Relaxed structures from a DFT study of the reaction GeH2* → Ge* + H2(g) (elimination from an adsorbed fragment; the group's H leaves with one of its own H atoms) bridging the two atoms of one dimer (Ge and Ge) on otherwise H-covered Si(001)-2×1, with its top layer of Ge

They can include metastable forms and reference structures, such as a clean host or a free molecule. Learned potentials proposed many of the starting structures, and made any amorphous part.

A slab (Ge17H48Si96), relaxed in r2SCAN+rVV10 with the first 64 atoms held:
161
Lattice="15.3748 0 0 0 15.3748 0 0 0 25" pbc="T T F"
H 1.922 0.789 6
H 5.766 0.789 6
H 9.609 0.789 6
H 13.453 0.789 6
H 1.922 3.055 6
H 5.766 3.055 6
H 9.609 3.055 6
H 13.453 3.055 6
H 1.922 4.633 6
H 5.766 4.633 6
H 9.609 4.633 6
H 13.453 4.633 6
H 1.922 6.899 6
H 5.766 6.899 6
H 9.609 6.899 6
H 13.453 6.899 6
H 1.922 8.476 6
H 5.766 8.476 6
H 9.609 8.476 6
H 13.453 8.476 6
H 1.922 10.742 6
H 5.766 10.742 6
H 9.609 10.742 6
H 13.453 10.742 6
H 1.922 12.32 6
H 5.766 12.32 6
H 9.609 12.32 6
H 13.453 12.32 6
H 1.922 14.586 6
H 5.766 14.586 6
H 9.609 14.586 6
H 13.453 14.586 6
Si 1.922 1.922 6.968
Si 5.766 1.922 6.968
Si 9.609 1.922 6.968
Si 13.453 1.922 6.968
Si 1.922 5.766 6.968
Si 5.766 5.766 6.968
Si 9.609 5.766 6.968
Si 13.453 5.766 6.968
Si 1.922 9.609 6.968
Si 5.766 9.609 6.968
Si 9.609 9.609 6.968
Si 13.453 9.609 6.968
Si 1.922 13.453 6.968
Si 5.766 13.453 6.968
Si 9.609 13.453 6.968
Si 13.453 13.453 6.968
Si 0 1.922 8.327
Si 3.844 1.922 8.327
Si 7.687 1.922 8.327
Si 11.531 1.922 8.327
Si 0 5.766 8.327
Si 3.844 5.766 8.327
Si 7.687 5.766 8.327
Si 11.531 5.766 8.327
Si 0 9.609 8.327
Si 3.844 9.609 8.327
Si 7.687 9.609 8.327
Si 11.531 9.609 8.327
Si 0 13.453 8.327
Si 3.844 13.453 8.327
Si 7.687 13.453 8.327
Si 11.531 13.453 8.327
Si 3.873 0 9.684
Si 7.659 0 9.684
Si 11.56 0 9.684
Si 15.346 0 9.684
Si 3.872 3.843 9.683
Si 7.655 3.842 9.679
Si 11.563 3.842 9.679
Si 15.347 3.843 9.683
Si 3.876 7.687 9.687
Si 7.663 7.687 9.69
Si 11.555 7.687 9.69
Si 15.343 7.687 9.688
Si 3.872 11.531 9.683
Si 7.655 11.533 9.679
Si 11.563 11.533 9.679
Si 15.347 11.531 9.683
Si 1.922 0 10.966
Si 9.609 0 10.968
Si 1.922 3.844 10.967
Si 9.609 3.838 10.95
Si 1.922 7.687 10.968
Si 9.609 7.687 10.986
Si 1.922 11.53 10.967
Si 9.609 11.537 10.95
Si 5.766 0 11.118
Si 13.452 0 11.118
Si 5.765 3.842 11.114
Si 13.454 3.842 11.115
Si 5.771 7.687 11.125
Si 13.448 7.687 11.125
Si 5.765 11.532 11.115
Si 13.454 11.532 11.114
Si 1.922 1.922 12.285
Si 9.609 1.925 12.28
Si 9.609 5.747 12.286
Si 1.921 5.765 12.287
Si 1.922 9.609 12.287
Si 9.609 9.627 12.286
Si 9.609 13.449 12.281
Si 1.922 13.453 12.285
Si 5.764 1.923 12.516
Si 13.454 1.922 12.516
Si 5.766 5.759 12.52
Si 13.452 5.759 12.52
Si 5.766 9.616 12.52
Si 13.453 9.616 12.52
Si 5.765 13.452 12.516
Si 13.454 13.452 12.516
Si 0.099 1.922 13.761
Si 3.745 1.922 13.761
Si 7.786 1.921 13.757
Si 11.432 1.92 13.757
Si 7.79 5.73 13.761
Si 11.427 5.731 13.762
Si 0.098 5.765 13.764
Si 3.746 5.765 13.763
Si 0.098 9.61 13.764
Si 3.746 9.61 13.764
Si 7.791 9.644 13.761
Si 11.428 9.644 13.761
Si 0.098 13.452 13.761
Si 3.745 13.452 13.761
Si 7.786 13.454 13.757
Si 11.432 13.454 13.757
Ge 0.677 0 15.036
Ge 3.167 0 15.036
Ge 8.364 0 15.031
Ge 10.854 0 15.031
Ge 0.677 3.843 15.038
Ge 3.167 3.843 15.038
Ge 0.676 7.687 15.038
Ge 3.168 7.687 15.039
Ge 8.29 7.687 14.976
Ge 10.929 7.688 14.978
Ge 0.677 11.532 15.038
Ge 3.166 11.532 15.039
Ge 8.365 3.826 15.056
Ge 10.853 3.826 15.056
Ge 8.365 11.549 15.056
Ge 10.853 11.549 15.056
H 0.111 -0.001 16.463
H 3.733 0 16.463
H 7.797 0 16.458
H 11.421 0 16.458
H 0.111 3.841 16.466
H 3.733 3.842 16.465
H 7.79 3.824 16.479
H 11.427 3.825 16.48
H 0.11 7.687 16.466
H 3.734 7.687 16.466
H 0.11 11.533 16.465
H 3.733 11.534 16.466
H 7.79 11.549 16.48
H 11.428 11.55 16.48
Ge 9.608 7.687 16.989
H 9.609 6.411 17.825
H 9.608 8.956 17.834

A slab (Ge17H46Si96), relaxed in r2SCAN+rVV10 with the first 64 atoms held:
159
Lattice="15.3748 0 0 0 15.3748 0 0 0 25" pbc="T T F"
H 1.922 0.789 6
H 5.766 0.789 6
H 9.609 0.789 6
H 13.453 0.789 6
H 1.922 3.055 6
H 5.766 3.055 6
H 9.609 3.055 6
H 13.453 3.055 6
H 1.922 4.633 6
H 5.766 4.633 6
H 9.609 4.633 6
H 13.453 4.633 6
H 1.922 6.899 6
H 5.766 6.899 6
H 9.609 6.899 6
H 13.453 6.899 6
H 1.922 8.476 6
H 5.766 8.476 6
H 9.609 8.476 6
H 13.453 8.476 6
H 1.922 10.742 6
H 5.766 10.742 6
H 9.609 10.742 6
H 13.453 10.742 6
H 1.922 12.32 6
H 5.766 12.32 6
H 9.609 12.32 6
H 13.453 12.32 6
H 1.922 14.586 6
H 5.766 14.586 6
H 9.609 14.586 6
H 13.453 14.586 6
Si 1.922 1.922 6.968
Si 5.766 1.922 6.968
Si 9.609 1.922 6.968
Si 13.453 1.922 6.968
Si 1.922 5.766 6.968
Si 5.766 5.766 6.968
Si 9.609 5.766 6.968
Si 13.453 5.766 6.968
Si 1.922 9.609 6.968
Si 5.766 9.609 6.968
Si 9.609 9.609 6.968
Si 13.453 9.609 6.968
Si 1.922 13.453 6.968
Si 5.766 13.453 6.968
Si 9.609 13.453 6.968
Si 13.453 13.453 6.968
Si 0 1.922 8.327
Si 3.844 1.922 8.327
Si 7.687 1.922 8.327
Si 11.531 1.922 8.327
Si 0 5.766 8.327
Si 3.844 5.766 8.327
Si 7.687 5.766 8.327
Si 11.531 5.766 8.327
Si 0 9.609 8.327
Si 3.844 9.609 8.327
Si 7.687 9.609 8.327
Si 11.531 9.609 8.327
Si 0 13.453 8.327
Si 3.844 13.453 8.327
Si 7.687 13.453 8.327
Si 11.531 13.453 8.327
Si 3.872 0.001 9.683
Si 7.658 0.001 9.683
Si 11.561 0.001 9.683
Si 15.346 0.001 9.683
Si 3.873 3.845 9.686
Si 7.653 3.842 9.678
Si 11.566 3.842 9.678
Si 15.345 3.845 9.686
Si 3.874 7.687 9.685
Si 7.659 7.689 9.687
Si 11.559 7.688 9.687
Si 15.345 7.687 9.685
Si 3.87 11.533 9.679
Si 7.664 11.528 9.689
Si 11.555 11.528 9.689
Si 15.348 11.533 9.679
Si 9.61 3.83 10.942
Si 1.922 0.002 10.966
Si 1.922 3.847 10.968
Si 1.922 7.689 10.967
Si 9.609 7.69 10.974
Si 1.922 11.534 10.965
Si 9.609 11.506 10.991
Si 9.609 15.371 10.964
Si 5.765 0.004 11.116
Si 13.454 0.004 11.116
Si 5.768 3.849 11.121
Si 13.45 3.849 11.122
Si 5.766 7.692 11.12
Si 13.452 7.692 11.12
Si 5.762 11.539 11.107
Si 13.457 11.539 11.107
Si 1.922 1.924 12.286
Si 9.609 1.92 12.279
Si 1.922 5.768 12.289
Si 9.609 5.752 12.26
Si 1.922 9.612 12.284
Si 9.609 9.579 12.341
Si 9.609 13.448 12.279
Si 1.922 13.455 12.285
Si 5.765 1.924 12.517
Si 13.454 1.924 12.517
Si 5.772 5.772 12.526
Si 13.446 5.772 12.527
Si 5.755 9.624 12.504
Si 13.464 9.624 12.504
Si 5.764 13.456 12.511
Si 13.455 13.456 12.512
Si 0.098 1.925 13.761
Si 3.745 1.925 13.761
Si 7.786 1.918 13.756
Si 11.432 1.918 13.756
Si 7.815 5.749 13.753
Si 11.403 5.75 13.754
Si 0.096 5.77 13.765
Si 3.747 5.769 13.765
Si 0.1 9.614 13.758
Si 3.744 9.614 13.757
Si 7.748 9.595 13.782
Si 11.471 9.595 13.781
Si 7.785 13.448 13.751
Si 11.433 13.448 13.751
Si 0.098 13.456 13.759
Si 3.746 13.456 13.759
Ge 0.677 0.002 15.036
Ge 3.167 0.002 15.036
Ge 0.676 3.846 15.038
Ge 3.167 3.846 15.038
Ge 8.366 3.833 15.044
Ge 10.852 3.833 15.044
Ge 0.676 7.694 15.037
Ge 3.168 7.694 15.037
Ge 0.677 11.535 15.035
Ge 3.167 11.535 15.035
Ge 8.361 11.53 15.041
Ge 10.857 11.53 15.041
Ge 8.364 15.368 15.03
Ge 10.854 15.368 15.03
Ge 8.178 7.663 15.118
Ge 11.039 7.664 15.117
H 0.111 0.001 16.463
H 3.733 0.002 16.463
H 0.111 3.843 16.466
H 3.732 3.844 16.466
H 7.788 3.847 16.465
H 11.43 3.847 16.465
H 0.111 7.697 16.464
H 3.734 7.697 16.464
H 0.11 11.534 16.462
H 3.735 11.534 16.462
H 7.799 11.583 16.469
H 11.419 11.583 16.469
H 7.798 15.37 16.457
H 11.421 15.371 16.457
Ge 9.609 8.707 16.745
